Relaxed structures from a DFT study of the gas-phase abstraction MoO2F2 + H → MoO2F + HF

They can include metastable forms and fragments. Learned potentials proposed many of the starting structures.

The products' complex (2 F, 1 H, 1 Mo and 2 O atoms, doublet), relaxed in ωB97X-D3(BJ):
6
pbc="F F F"
Mo -0.307 -0.59 0.043
F 0.065 1.473 0.806
F 0.989 0.436 -1.025
O -1.751 -0.935 -0.726
O 0.327 -1.9 0.866
H 0.677 1.516 0.035

The reactants' complex (2 F, 1 H, 1 Mo and 2 O atoms, doublet), relaxed in ωB97X-D3(BJ):
6
pbc="F F F"
Mo 0.394 0.105 0.426
F 1.543 0.485 1.813
F -1.308 0.68 0.83
O 0.928 0.837 -0.962
O 0.388 -1.527 0.132
H -1.944 -0.581 -2.238
